Relaxed surfaces of Ta3Hg2Se6 (P3m1)

Miller indices refer to the conventional cell with roughly a = 3.4 Å, c = 25.2 Å. A slab's termination, or an adsorbate's site, needn't be the most stable one. Unless it was free, the lattice is the bulk crystal's, which may come from another functional.

A (0001) slab (2 Hg, 6 Se and 3 Ta atoms, net moment 2.2 μB), relaxed in r2SCAN+rVV10 with the first 5 atoms held:
11
Lattice="3.4416 0 0 -1.7208 2.9805 0 0 0 37.106" pbc="T T F"
Hg 0 0 13.831
Se 0 1.987 16.874
Ta 0 0 18.544
Se 0 1.987 20.214
Hg 0 0 23.266
Se 0 1.987 7.436
Ta 0 0 9.105
Se 0 1.987 10.776
Se 1.721 0.994 26.333
Ta 0 0 28.004
Se 1.721 0.994 29.672

A (0001) slab (2 Hg, 6 Se and 3 Ta atoms, net moment 2.1 μB), relaxed in r2SCAN+rVV10 with the first 6 atoms held:
11
Lattice="3.4416 0 0 -1.7208 2.9805 0 0 0 37.1774" pbc="T T F"
Hg 0 0 13.842
Se 1.721 0.994 16.892
Ta 0 0 18.568
Se 1.721 0.994 20.232
Se 0 1.987 23.346
Ta 0 0 25.009
Se 0 1.987 7.442
Ta 0 0 9.111
Se 0 1.987 10.783
Se 0 1.987 26.686
Hg 0 0 29.722
